Relaxed point defects in Na2Ti3O7 (P21/m)

Each is one defect in a periodic cell, named by the atoms that it adds and removes. Nearby atoms may have rearranged, and its site needn't be the most stable one. Unless it was free, the lattice is the bulk crystal's, which may come from another functional.

Na in place of one O atom (Na17O55Ti24, charge +3), relaxed in r2SCAN:
96
Lattice="7.4035 0 8.3622 1.732 7.5696 -8.3762 -1.732 7.5696 8.3762" pbc="T T T"
Na 2.286 8.569 -4.167
Na 1.996 4.753 -4.076
O 3.965 6.626 -3.825
O 1.405 6.676 -2.784
O 1.423 10.432 -2.745
Ti 3.444 6.633 -2.161
Ti 3.399 10.454 -2.115
O 3.228 4.772 -1.709
O 3.254 8.534 -1.709
Ti 0.344 2.971 -1.308
Ti 0.418 6.67 -1.284
O 5.198 6.668 -1.309
Ti 0.426 10.425 -1.248
O 0.545 4.786 -0.761
O 0.57 8.546 -0.684
O 0.577 12.305 -0.702
Ti 6.638 6.671 -0.274
O 2.341 2.867 -0.189
O 2.288 6.652 -0.199
O 2.302 10.423 -0.142
O 6.936 8.55 0.125
Ti 2.518 4.778 0.217
Ti 2.585 8.523 0.16
Ti 2.533 12.302 0.284
O 8.626 6.662 0.661
O 4.009 4.784 1.157
O 4.047 8.479 1.157
Ti 8.737 8.556 1.227
O 3.955 12.337 1.343
O 5.952 6.649 1.61
O 5.933 10.441 1.614
O 1.455 1.003 1.699
O 1.37 4.763 1.783
O 1.407 8.512 1.837
O 1.33 12.352 1.841
Ti 5.755 4.758 2.022
Ti 5.773 8.55 2.038
Na 3.268 6.513 2.649
Na 3.377 2.989 2.731
O 7.696 4.716 2.694
O 7.786 8.551 2.728
Na 3.159 9.613 2.898
Na 2.971 12.303 3.488
O 5.135 4.737 3.644
O 5.165 8.554 3.666
O 5.262 12.327 3.743
Na 0.669 4.74 4.094
Na 6.735 2.982 4.205
Na 6.752 6.671 4.169
Na 6.872 10.431 4.152
Na 0.45 8.553 4.285
O 2.244 2.904 4.631
O 2.237 6.548 4.61
O 2.138 10.536 4.558
Na 4.11 1.024 5.536
Na 4.071 4.761 5.618
O -0.307 6.617 5.644
O -0.364 10.452 5.604
Na 4.424 8.505 5.772
Na 4.669 12.325 5.892
Ti 1.695 6.617 6.247
Ti 1.723 10.48 6.241
O 6.036 2.893 6.464
O 6.078 6.709 6.501
O 6.1 10.425 6.51
O 6.083 14.162 6.476
O 1.505 8.554 6.643
O 1.534 4.755 6.764
O 3.478 10.422 7.025
O 3.43 2.842 7.119
Ti -1.356 6.544 7.106
O 3.451 6.675 7.084
O -1.191 8.543 7.561
Ti 4.898 2.878 8.084
Ti 4.915 6.638 8.074
Ti 4.915 10.425 8.09
O 0.628 6.674 8.266
Ti 0.473 8.558 8.316
O 5.141 4.767 8.49
O 5.125 8.541 8.504
O 5.153 12.325 8.451
O 6.896 2.866 9.022
O 6.873 6.668 9.065
O 6.869 10.416 9.079
Ti 7.025 4.768 9.577
Ti 7.14 8.531 9.562
Ti 7.015 12.32 9.595
O 4.095 10.395 9.911
O 4.095 6.697 9.952
Ti 4.017 4.757 10.444
Ti 4.306 8.54 10.465
Na 1.435 7.194 10.955
O 6.022 4.788 11.07
O 6.027 8.536 11.154
O 3.112 8.623 11.744
Na 5.207 6.487 12.559

Na in place of one O atom (Na17O55Ti24, charge +2, atomic moments summing to 0.6 μB), loosely relaxed in r2SCAN:
96
Lattice="7.4035 0 8.3622 1.732 7.5696 -8.3762 -1.732 7.5696 8.3762" pbc="T T T"
Na 2.517 8.512 -4.252
O 3.948 6.583 -3.708
O 1.373 6.781 -2.699
O 1.373 10.245 -2.699
Ti 3.39 6.635 -2.067
Ti 3.391 10.391 -2.068
O 3.193 4.744 -1.647
O 3.264 8.513 -1.581
Ti 0.375 2.784 -1.219
Ti 0.437 6.481 -1.165
O 5.146 6.623 -1.19
Ti 0.437 10.545 -1.166
O 0.554 0.943 -0.66
O 0.543 4.678 -0.716
O 0.543 12.348 -0.716
Ti 6.624 6.625 -0.207
O 2.287 2.835 -0.115
O 2.234 6.649 -0.124
O 2.235 10.377 -0.124
O 6.87 8.513 0.217
Ti 2.513 4.706 0.277
Ti 2.618 8.513 0.323
Ti 2.513 12.32 0.277
O 8.599 6.619 0.746
O 3.989 4.732 1.247
O 3.989 12.293 1.248
Ti 8.758 8.513 1.284
O 4.013 8.512 1.392
O 5.938 6.602 1.718
O 1.327 8.513 1.745
O 5.937 10.424 1.719
O 1.351 4.762 1.828
O 1.351 12.264 1.828
O 1.368 0.944 1.861
Ti 5.736 4.682 2.068
Ti 5.822 8.513 2.2
Na 3.336 2.808 2.74
Na 3.215 6.566 2.669
Na 3.212 10.456 2.669
Na 3.334 14.217 2.741
O 7.764 4.661 2.754
O 7.795 8.513 2.822
O 5.196 4.608 3.721
O 5.195 12.418 3.722
O 5.315 8.512 3.862
Na 0.693 4.76 4.131
Na 0.693 12.262 4.13
Na 6.815 2.779 4.209
Na 6.835 6.207 4.205
Na 0.591 8.51 4.189
Na 6.835 10.821 4.206
O 2.196 6.648 4.65
O 2.217 2.872 4.668
O 2.195 10.377 4.651
Na 7.111 8.514 5.244
Na 3.886 8.514 5.577
Na 4.051 4.647 5.659
O -0.343 6.643 5.664
O -0.343 10.382 5.664
Na 4.049 12.38 5.66
Na 4.312 0.946 5.779
Ti 1.629 6.618 6.294
Ti 1.629 10.408 6.294
O 6.134 6.746 6.524
O 6.134 10.28 6.525
O 6.042 2.778 6.569
O 6.042 14.249 6.569
O 1.462 4.712 6.729
O 1.518 8.513 6.747
O 3.443 6.591 7.087
O 3.443 10.435 7.088
O 3.414 2.835 7.187
Ti -1.357 6.673 7.157
Ti 4.911 6.635 8.064
Ti 4.911 10.392 8.064
Ti 4.892 2.832 8.17
O 0.556 6.621 8.26
O 5.165 4.743 8.51
O 5.167 8.513 8.518
O 5.166 12.283 8.51
Ti 0.784 8.513 8.659
O 6.911 6.656 9.035
O 6.911 10.371 9.035
O 6.867 2.838 9.122
Ti 7 4.727 9.628
O 2.256 8.512 9.637
Ti 7 12.299 9.628
Ti 6.954 8.513 9.654
O 4.19 6.639 9.974
O 4.191 10.387 9.974
Ti 4.004 4.775 10.445
Ti 4.003 8.513 10.45
O 6.031 4.795 11.13
O 6.016 8.513 11.164
O 3.449 8.512 12.095
Na 5.084 6.677 12.585

Na in place of one Ti atom (Na17O56Ti23, charge -2, atomic moments summing to 0.8 μB), loosely relaxed in r2SCAN:
96
Lattice="7.4035 0 8.3622 1.732 7.5696 -8.3762 -1.732 7.5696 8.3762" pbc="T T T"
Na 2.176 8.516 -4.117
O 3.927 6.585 -3.753
O 1.371 6.64 -2.759
O 1.371 10.393 -2.758
Ti 3.401 6.626 -2.1
Ti 3.401 10.406 -2.101
O 3.257 4.772 -1.668
O 3.234 8.516 -1.678
O 5.188 6.632 -1.312
Ti 0.475 2.795 -1.203
Ti 0.394 6.623 -1.238
Ti 0.393 10.409 -1.238
O 0.487 0.946 -0.713
O 0.534 4.756 -0.725
O 0.541 8.516 -0.699
O 0.534 12.276 -0.724
Ti 6.672 6.636 -0.314
O 2.279 2.929 -0.226
O 2.266 6.641 -0.168
O 2.266 10.392 -0.167
O 6.823 8.516 0.075
Ti 2.504 4.717 0.205
Ti 2.515 8.516 0.236
Ti 2.504 12.315 0.205
O 8.604 6.617 0.706
O 3.988 8.516 1.198
O 3.962 4.726 1.261
Ti 8.836 8.516 1.255
O 3.962 12.306 1.261
O 5.902 6.619 1.615
O 5.902 10.413 1.615
O 1.338 4.718 1.826
O 1.339 12.315 1.827
O 1.375 8.516 1.85
O 1.215 0.947 2.099
Ti 5.713 4.738 2.065
Ti 5.787 8.516 2.075
Na 2.72 2.774 2.489
Na 2.721 14.258 2.489
Na 3.28 6.627 2.65
Na 3.281 10.403 2.649
O 7.76 4.735 2.734
O 7.659 8.517 2.715
O 5.247 4.802 3.739
O 5.117 8.516 3.691
O 5.247 12.23 3.739
Na 6.858 2.971 4.23
Na 0.597 4.718 4.164
Na 6.786 6.622 4.184
Na 0.588 8.516 4.169
Na 6.787 10.411 4.184
Na 0.597 12.313 4.164
O 2.195 2.879 4.623
O 2.261 6.388 4.615
O 2.261 10.643 4.614
Na 3.97 4.738 5.566
O -0.321 6.618 5.609
O -0.321 10.415 5.609
Na 3.971 12.294 5.568
Na 4.158 0.946 5.676
Na 4.174 8.517 5.726
Ti 1.651 6.638 6.237
Ti 1.652 10.395 6.237
O 1.635 8.516 6.337
O 6.106 2.868 6.542
O 6.047 6.683 6.534
O 6.047 10.35 6.534
O 6.106 14.164 6.542
O 1.525 4.691 6.709
O 3.456 2.83 7.064
O 3.407 6.64 7.156
Ti -1.257 6.668 7.174
O 3.407 10.392 7.157
Ti 4.94 2.826 8.062
Ti 4.903 6.607 8.114
Ti 4.903 10.425 8.114
O 0.547 6.533 8.151
O 5.13 4.733 8.501
O 5.13 12.299 8.501
O 5.094 8.516 8.573
Na 1.107 8.516 8.667
O 6.872 2.845 9.082
O 6.865 6.633 9.076
O 6.865 10.399 9.076
Ti 7.01 4.727 9.599
Ti 7.045 8.516 9.61
Ti 7.01 12.306 9.599
O 4.218 6.618 10.019
O 4.218 10.414 10.019
Ti 3.981 4.725 10.442
O 2.308 8.516 10.542
Ti 4.093 8.516 10.472
O 6.028 4.728 11.109
O 6.105 8.516 11.152
O 3.828 8.516 12.307
Na 5.126 6.492 12.606

Ti in place of one O atom (Na16O55Ti25, charge +2, atomic moments summing to 1.8 μB), loosely relaxed in r2SCAN:
96
Lattice="7.4035 0 8.3622 1.732 7.5696 -8.3762 -1.732 7.5696 8.3762" pbc="T T T"
Na 2.394 8.49 -4.211
O 3.864 6.619 -3.747
O 1.403 6.621 -2.772
O 1.386 10.41 -2.746
Ti 3.414 6.623 -2.088
Ti 3.395 10.429 -2.087
O 3.237 4.732 -1.654
O 3.235 8.524 -1.662
Ti 0.427 6.617 -1.289
O 5.183 6.645 -1.273
Ti 0.386 10.391 -1.26
Ti 0.369 2.862 -1.232
O 0.546 4.723 -0.707
O 0.534 8.513 -0.717
O 0.519 12.295 -0.702
O 2.273 6.63 -0.162
Ti 6.61 6.631 -0.227
O 2.273 10.389 -0.154
O 2.334 2.859 -0.111
O 6.877 8.523 0.149
Ti 2.519 4.749 0.241
Ti 2.525 8.512 0.216
Ti 2.352 12.256 0.245
O 8.592 6.619 0.7
O 3.978 4.788 1.232
O 3.981 8.519 1.234
Ti 8.713 8.522 1.26
O 3.995 12.398 1.267
O 5.911 6.622 1.65
O 5.903 10.411 1.682
O 1.367 1.008 1.83
O 1.352 4.751 1.833
O 1.357 8.535 1.822
O 1.29 12.229 1.845
Ti 5.716 4.732 2.078
Ti 5.714 8.509 2.095
Na 3.167 6.643 2.59
Na 3.164 10.436 2.622
O 7.686 4.695 2.732
Na 3.408 2.908 2.808
O 7.744 8.513 2.754
Na 3.756 14.198 3.303
O 5.137 4.657 3.707
O 5.185 8.501 3.735
O 5.216 12.385 3.771
Na 0.61 4.618 4.112
Na 0.571 8.627 4.116
Na 0.628 12.361 4.148
Na 6.808 6.636 4.181
Na 6.812 10.289 4.235
Na 6.807 3.011 4.282
O 2.196 6.629 4.553
O 2.184 10.375 4.612
O 2.217 2.892 4.653
Na 4.02 4.809 5.629
O -0.379 6.628 5.639
Na 3.968 8.479 5.589
O -0.355 10.42 5.658
Na 4.307 1.051 5.786
Na 4.365 12.244 5.82
Ti 1.51 6.634 6.128
Ti 1.648 10.415 6.255
O 6.102 6.577 6.427
O 6.049 2.806 6.538
O 6.053 10.437 6.515
O 6.045 14.193 6.512
O 1.474 4.761 6.709
O 1.455 8.51 6.699
O 3.366 6.656 7.109
O 3.424 10.373 7.081
O 3.419 2.868 7.154
Ti -1.411 6.618 7.16
O -1.18 8.496 7.674
Ti 4.895 2.862 8.13
Ti 5.096 6.633 8.067
Ti 4.884 10.386 8.073
O 0.605 6.622 8.264
O 5.119 4.736 8.53
O 5.143 8.518 8.507
O 5.112 12.292 8.493
Ti 0.623 8.585 8.602
Ti 2.545 6.58 8.821
O 6.862 2.842 9.086
O 6.889 6.627 9.061
O 6.829 10.395 9.075
Ti 7.046 4.729 9.593
Ti 7.059 8.527 9.567
Ti 6.956 12.274 9.614
O 4.097 6.659 10.037
O 4.042 10.387 9.958
Ti 4.094 4.684 10.528
Ti 4.17 8.585 10.521
O 6.014 4.755 11.103
O 6.011 8.499 11.115
O 3.295 8.571 12.025
Na 5.206 6.562 12.575

Ti in place of one O atom (Na16O55Ti25, charge +4, atomic moments summing to 1.5 μB), loosely relaxed in r2SCAN:
96
Lattice="7.4035 0 8.3622 1.732 7.5696 -8.3762 -1.732 7.5696 8.3762" pbc="T T T"
Na 2.009 4.642 -4.063
O 4.061 7.076 -3.892
Na 1.701 8.515 -3.881
O 1.444 6.574 -2.788
O 1.443 10.457 -2.789
Ti 3.453 6.655 -2.081
Ti 3.453 10.377 -2.081
O 3.272 4.771 -1.742
O 3.214 8.516 -1.675
Ti 0.442 6.605 -1.277
O 5.213 6.642 -1.338
Ti 0.442 10.426 -1.277
Ti 0.435 2.827 -1.221
O 0.578 4.72 -0.723
O 0.552 8.516 -0.745
O 0.578 12.312 -0.723
O 2.335 6.628 -0.252
O 2.335 10.404 -0.253
Ti 6.655 6.617 -0.244
O 2.352 2.85 -0.128
O 6.901 8.516 0.119
Ti 2.534 4.725 0.238
Ti 2.487 8.516 0.202
Ti 2.534 12.307 0.237
O 8.604 6.625 0.709
O 3.985 8.516 1.148
O 3.99 4.812 1.239
O 3.99 12.219 1.239
Ti 8.683 8.516 1.25
O 5.922 6.619 1.612
O 5.922 10.412 1.612
O 1.368 4.79 1.819
O 1.34 8.516 1.82
O 1.368 12.241 1.819
O 1.303 0.945 1.997
Ti 5.75 4.72 2.046
Ti 5.717 8.516 2.04
Na 3.216 6.885 2.648
Na 3.215 10.146 2.648
O 7.725 4.683 2.688
O 7.673 8.515 2.73
Na 3.034 4.131 3.243
Na 3.034 12.9 3.242
Ti 2.643 0.947 3.338
O 5.202 4.699 3.703
O 5.077 8.516 3.651
O 5.203 12.332 3.703
Na 6.961 2.877 4.105
Na 6.675 6.611 4.156
Na 0.587 8.515 4.192
Na 6.676 10.421 4.156
Na 0.278 4.818 4.313
O 2.328 2.386 4.485
O 2.2 6.582 4.59
O 2.2 10.45 4.591
O -0.296 6.679 5.655
Na 4.152 8.516 5.671
O -0.296 10.352 5.656
Na 4.616 4.718 5.847
Na 4.616 12.314 5.847
Na 4.543 0.946 5.932
Ti 1.719 6.592 6.253
Ti 1.719 10.439 6.253
O 6.111 2.772 6.522
O 6.105 6.593 6.48
O 6.105 10.439 6.48
O 6.111 14.259 6.521
O 1.54 4.691 6.634
O 1.613 8.516 6.826
O 3.481 2.82 7.038
O 3.49 6.59 7.051
O 3.49 10.441 7.051
Ti -1.298 6.635 7.155
O -1.063 8.516 7.775
Ti 4.951 6.588 8.047
Ti 4.951 10.444 8.047
Ti 4.923 2.845 8.132
O 0.619 6.612 8.248
O 5.161 4.722 8.45
O 5.161 12.309 8.45
O 5.089 8.516 8.489
Ti 0.803 8.516 8.604
O 6.871 6.639 9.034
O 6.87 10.393 9.034
O 6.872 2.836 9.086
Ti 7.04 4.746 9.589
Ti 7.018 8.516 9.587
Ti 7.04 12.286 9.59
O 4.129 6.631 9.928
O 4.13 10.401 9.928
O 2.083 8.516 10.142
Ti 4.028 8.516 10.184
Ti 4.019 4.742 10.423
O 5.994 4.778 11.064
O 5.873 8.516 11.061
Na 5.23 6.585 12.48

Ti in place of one O atom (Na16O55Ti25, charge +6), loosely relaxed in r2SCAN:
96
Lattice="7.4035 0 8.3622 1.732 7.5696 -8.3762 -1.732 7.5696 8.3762" pbc="T T T"
O 3.867 7.093 -3.903
Na 1.657 8.517 -3.799
O 1.418 6.582 -2.732
O 1.417 10.451 -2.732
Ti 3.406 6.67 -2.023
Ti 3.405 10.361 -2.023
O 3.266 4.806 -1.674
O 3.175 8.515 -1.615
O 5.201 6.674 -1.41
Ti 0.401 2.923 -1.31
Ti 0.387 6.619 -1.247
Ti 0.386 10.413 -1.248
O 0.555 4.743 -0.732
O 0.521 8.516 -0.661
O 0.555 12.289 -0.732
Ti 6.642 6.628 -0.3
O 2.38 2.831 -0.19
O 2.325 6.635 -0.217
O 2.324 10.397 -0.218
O 6.956 8.516 0.09
Ti 2.519 4.726 0.261
Ti 2.497 8.516 0.277
Ti 2.519 12.305 0.261
O 3.977 4.814 1.243
O 3.994 8.516 1.204
Ti 8.749 8.516 1.21
O 3.977 12.217 1.242
O 5.931 6.634 1.551
O 5.932 10.398 1.551
O 1.559 0.945 1.807
O 1.339 4.723 1.799
O 1.339 12.309 1.799
O 1.321 8.516 1.871
Ti 5.739 4.737 2.025
Ti 5.768 8.516 2.01
O 7.704 4.734 2.662
Na 3.351 6.845 2.726
O 7.794 8.516 2.685
Na 3.35 10.185 2.727
Na 3.032 4.101 3.267
Na 3.033 12.93 3.266
Ti 2.575 0.946 3.41
O 5.202 8.516 3.648
O 5.205 4.753 3.682
O 5.206 12.278 3.682
Na 6.92 3.066 4.146
Na 0.34 4.726 4.203
Na 6.712 6.59 4.161
Na 6.712 10.442 4.16
Na 0.34 12.308 4.203
Na 0.378 8.512 4.252
O 2.133 2.368 4.474
O 2.284 6.203 4.551
O 2.285 10.833 4.553
O -0.285 6.577 5.593
O -0.284 10.454 5.593
Na 4.665 0.947 5.721
Na 4.499 4.831 5.801
Na 4.444 8.516 5.751
Na 4.497 12.199 5.801
Ti 1.737 6.494 6.157
Ti 1.737 10.538 6.158
O 6.093 2.83 6.446
O 6.093 14.201 6.447
O 6.063 6.661 6.511
O 1.526 8.515 6.533
O 6.062 10.371 6.51
O 1.534 4.655 6.701
O 3.469 2.788 6.965
Ti -1.331 6.539 7.067
O 3.444 6.654 7.056
O 3.443 10.376 7.056
O -1.089 8.516 7.573
Ti 4.909 2.834 8.076
Ti 4.883 6.607 8.087
Ti 4.883 10.424 8.086
O 0.648 6.63 8.185
Ti 0.64 8.516 8.194
O 5.13 4.722 8.429
O 5.13 12.309 8.429
O 5.056 8.516 8.558
O 6.901 2.813 9.004
O 6.901 14.218 9.005
O 6.842 6.638 9.072
O 6.841 10.393 9.072
Ti 7.014 4.724 9.569
Ti 7.056 8.515 9.554
Ti 7.014 12.307 9.569
O 4.079 6.656 9.94
O 4.08 10.376 9.94
Ti 4.007 4.725 10.401
Ti 4.191 8.516 10.376
O 5.972 4.728 11.038
O 5.834 8.515 11.159
O 2.667 8.517 11.549
Na 5.185 6.396 12.523

Ti in place of one O atom (Na16O55Ti25, charge +3, atomic moments summing to 0.9 μB), loosely relaxed in r2SCAN:
96
Lattice="7.4035 0 8.3622 1.732 7.5696 -8.3762 -1.732 7.5696 8.3762" pbc="T T T"
Na 2.011 4.648 -4.043
O 4.049 7.07 -3.922
Na 1.742 8.516 -3.879
O 1.409 6.561 -2.799
O 1.408 10.471 -2.799
Ti 3.468 6.659 -2.049
Ti 3.468 10.372 -2.049
O 3.261 4.745 -1.722
O 3.174 8.515 -1.714
O 5.225 6.642 -1.356
Ti 0.436 6.613 -1.283
Ti 0.436 10.419 -1.283
Ti 0.435 2.833 -1.241
O 0.566 8.516 -0.765
O 0.576 4.718 -0.721
O 0.576 12.314 -0.721
O 2.341 6.616 -0.257
O 2.341 10.415 -0.257
Ti 6.672 6.612 -0.246
O 2.341 2.831 -0.137
O 6.885 8.516 0.107
Ti 2.527 4.718 0.229
Ti 2.488 8.516 0.185
Ti 2.526 12.314 0.229
O 8.598 6.629 0.702
O 4.002 8.516 1.115
O 3.981 4.801 1.246
Ti 8.689 8.516 1.243
O 3.981 12.231 1.246
O 5.925 6.618 1.609
O 5.926 10.414 1.61
O 1.365 4.783 1.816
O 1.367 8.516 1.799
O 1.366 12.248 1.817
O 1.308 0.946 1.942
Ti 5.718 8.516 2.025
Ti 5.741 4.722 2.052
Na 3.204 6.9 2.635
Na 3.203 10.132 2.635
O 7.731 4.701 2.694
O 7.674 8.515 2.725
Na 3.017 4.177 3.28
Na 3.018 12.855 3.28
Ti 2.667 0.946 3.376
O 5.065 8.516 3.633
O 5.201 4.73 3.714
O 5.201 12.3 3.713
Na 6.961 2.853 4.076
Na 6.708 6.603 4.15
Na 6.709 10.427 4.149
Na 0.565 8.515 4.208
Na 0.279 4.813 4.333
O 2.317 2.392 4.454
O 2.217 6.557 4.589
O 2.217 10.475 4.589
O -0.307 6.674 5.638
O -0.306 10.357 5.639
Na 4.191 8.516 5.674
Na 4.605 0.946 5.886
Na 4.619 4.751 5.865
Na 4.62 12.281 5.865
Ti 1.737 6.6 6.257
Ti 1.738 10.432 6.257
O 6.108 2.796 6.511
O 6.093 6.606 6.494
O 6.093 10.425 6.494
O 6.107 14.235 6.511
O 1.529 4.718 6.654
O 1.576 8.516 6.784
O 3.493 2.819 7.019
Ti -1.297 6.629 7.135
O 3.49 6.624 7.077
O 3.49 10.407 7.077
O -1.097 8.516 7.739
Ti 4.94 2.85 8.13
Ti 4.957 6.617 8.082
Ti 4.957 10.415 8.082
O 0.608 6.631 8.239
O 5.143 4.736 8.465
O 5.137 8.516 8.521
O 5.143 12.295 8.466
Ti 0.767 8.516 8.608
O 6.878 6.632 9.046
O 6.878 10.4 9.046
O 6.866 2.833 9.078
Ti 7.035 4.747 9.589
Ti 7 8.516 9.625
Ti 7.035 12.285 9.59
O 4.147 6.633 9.975
O 2.055 8.515 10.043
O 4.147 10.398 9.975
Ti 3.943 8.516 10.235
Ti 4.009 4.74 10.428
O 5.999 4.761 11.069
O 5.966 8.515 11.117
Na 5.23 6.608 12.451

Ti in place of one O atom (Na16O55Ti25, charge +5, atomic moments summing to 0.8 μB), loosely relaxed in r2SCAN:
96
Lattice="7.4035 0 8.3622 1.732 7.5696 -8.3762 -1.732 7.5696 8.3762" pbc="T T T"
Na 2.012 4.705 -4.128
O 3.918 7.088 -3.905
Na 1.695 8.515 -3.874
O 1.417 6.587 -2.764
O 1.417 10.445 -2.765
Ti 3.43 6.662 -2.041
Ti 3.43 10.37 -2.041
O 3.264 4.8 -1.705
O 3.18 8.516 -1.647
O 5.202 6.662 -1.404
Ti 0.409 2.884 -1.287
Ti 0.402 6.614 -1.269
Ti 0.402 10.418 -1.269
O 0.554 4.738 -0.743
O 0.53 8.516 -0.685
O 0.554 12.294 -0.743
Ti 6.647 6.631 -0.277
O 2.379 2.849 -0.207
O 2.328 6.631 -0.238
O 2.328 10.401 -0.238
O 6.908 8.516 0.069
Ti 2.514 4.723 0.243
Ti 2.514 8.516 0.24
Ti 2.514 12.309 0.243
O 3.964 4.815 1.247
O 4.012 8.516 1.155
Ti 8.809 8.516 1.201
O 3.964 12.217 1.248
O 5.926 6.622 1.563
O 5.926 10.409 1.563
O 1.333 4.737 1.787
O 1.333 12.294 1.788
O 1.491 0.946 1.925
O 1.342 8.516 1.852
Ti 5.722 4.723 2.027
Ti 5.801 8.516 2.023
O 7.698 4.71 2.665
Na 3.315 6.909 2.701
O 7.737 8.516 2.661
Na 3.315 10.122 2.701
Na 2.981 4.207 3.303
Na 2.981 12.823 3.304
Ti 2.651 0.946 3.415
O 5.145 8.515 3.633
O 5.201 4.733 3.689
O 5.201 12.297 3.69
Na 6.708 6.588 4.147
Na 6.708 10.444 4.146
Na 6.889 3.022 4.158
Na 0.281 4.756 4.247
Na 0.383 8.516 4.254
O 2.186 2.374 4.472
O 2.251 6.247 4.532
O 2.252 10.784 4.531
O -0.307 6.604 5.595
O -0.307 10.428 5.595
Na 4.432 8.517 5.749
Na 4.659 0.946 5.78
Na 4.551 4.802 5.828
Na 4.551 12.23 5.827
Ti 1.732 6.533 6.158
Ti 1.733 10.499 6.158
O 6.093 2.825 6.466
O 6.072 6.656 6.497
O 1.552 8.516 6.509
O 6.072 10.375 6.497
O 6.094 14.206 6.466
O 1.532 4.662 6.672
O 3.47 2.799 6.973
O 3.457 6.639 7.038
O 3.456 10.394 7.038
Ti -1.322 6.579 7.09
O -1.122 8.516 7.663
Ti 4.915 2.831 8.099
Ti 4.891 6.615 8.077
Ti 4.891 10.417 8.077
O 0.647 6.614 8.17
Ti 0.728 8.516 8.294
O 5.129 4.731 8.432
O 5.129 12.301 8.432
O 5.066 8.516 8.535
O 6.88 2.826 9.025
O 6.88 14.206 9.025
O 6.845 6.643 9.058
O 6.845 10.389 9.058
Ti 7.068 8.516 9.548
Ti 7.006 4.735 9.566
Ti 7.006 12.297 9.566
O 4.077 6.662 9.931
O 4.077 10.37 9.931
Ti 3.99 4.738 10.404
Ti 4.183 8.516 10.392
O 5.965 4.751 11.04
O 5.869 8.516 11.132
O 2.784 8.515 11.659
Na 5.158 6.439 12.534

Ti in place of one Na atom (Na15O56Ti25, charge +3), relaxed in r2SCAN:
96
Lattice="7.4035 0 8.3622 1.732 7.5696 -8.3762 -1.732 7.5696 8.3762" pbc="T T T"
Ti 1.562 8.515 -7.071
O 3.549 7.097 -3.731
Ti 2.159 8.516 -3.72
O 1.24 7.03 -2.768
O 1.239 10 -2.768
Ti 3.491 6.646 -1.934
Ti 3.491 10.384 -1.935
O 3.189 4.799 -1.776
O 3.16 8.515 -1.553
Ti 0.441 2.828 -1.262
O 5.231 6.676 -1.335
Ti 0.307 6.63 -1.215
Ti 0.306 10.4 -1.215
O 0.539 4.742 -0.756
O 0.539 12.289 -0.756
O 0.492 8.515 -0.626
O 2.308 2.85 -0.226
O 2.298 6.624 -0.198
Ti 6.714 6.639 -0.214
O 2.298 10.405 -0.199
Ti 2.491 4.701 0.243
Ti 2.49 12.328 0.243
Ti 2.343 8.514 0.307
O 6.897 8.515 0.314
O 8.626 6.65 0.742
O 3.985 4.734 1.181
O 3.985 12.295 1.181
O 3.801 8.515 1.392
O 5.9 6.632 1.632
O 5.9 10.399 1.632
O 1.566 0.945 1.745
O 1.357 4.741 1.801
O 1.357 12.288 1.801
O 1.246 8.515 1.866
Ti 5.541 8.515 1.959
Ti 5.721 4.722 2.082
Na 3.165 6.475 2.623
Na 3.167 10.554 2.623
O 7.737 4.739 2.717
Na 3.15 2.638 2.756
Na 3.152 14.393 2.757
O 8.482 8.516 3.135
O 5.161 4.705 3.713
O 5.461 8.515 3.689
O 5.16 12.325 3.713
Na 6.787 6.654 4.134
Na 6.787 10.377 4.133
Na 6.841 2.839 4.16
Na 0.559 4.739 4.158
Na 0.596 8.515 4.156
Na 0.559 12.29 4.159
O 1.818 2.365 4.644
O 2.191 6.588 4.56
O 2.192 10.443 4.559
O -0.345 6.614 5.597
Na 4.24 8.515 5.598
O -0.345 10.416 5.597
Na 4.411 0.947 5.755
Na 4.483 4.775 5.812
Na 4.481 12.255 5.812
Ti 1.68 6.595 6.198
Ti 1.68 10.435 6.198
O 6.015 6.581 6.524
O 6.014 10.449 6.524
O 6.078 2.766 6.565
O 1.457 4.661 6.6
O 1.533 8.515 6.589
O 6.078 14.265 6.566
O 3.499 2.785 7.041
Ti -1.291 6.632 7.115
O 3.406 6.567 7.089
O 3.405 10.463 7.09
O -1.141 8.515 7.692
Ti 4.84 6.624 8.126
Ti 4.84 10.406 8.126
Ti 4.982 2.822 8.163
O 0.576 6.61 8.151
O 5.145 4.701 8.487
Ti 0.891 8.515 8.478
O 5.107 8.515 8.469
O 5.145 12.329 8.487
O 6.893 2.81 9.117
O 6.833 6.619 9.052
O 6.833 10.411 9.051
O 2.353 8.515 9.446
Ti 7 4.73 9.601
Ti 6.922 8.515 9.614
Ti 7 12.301 9.601
O 4.176 6.614 10.005
O 4.176 10.417 10.005
Ti 3.988 4.739 10.458
Ti 3.992 8.515 10.454
O 6.004 4.722 11.093
O 5.924 8.516 11.121
O 3.28 8.514 12.031
Na 5.107 6.623 12.537
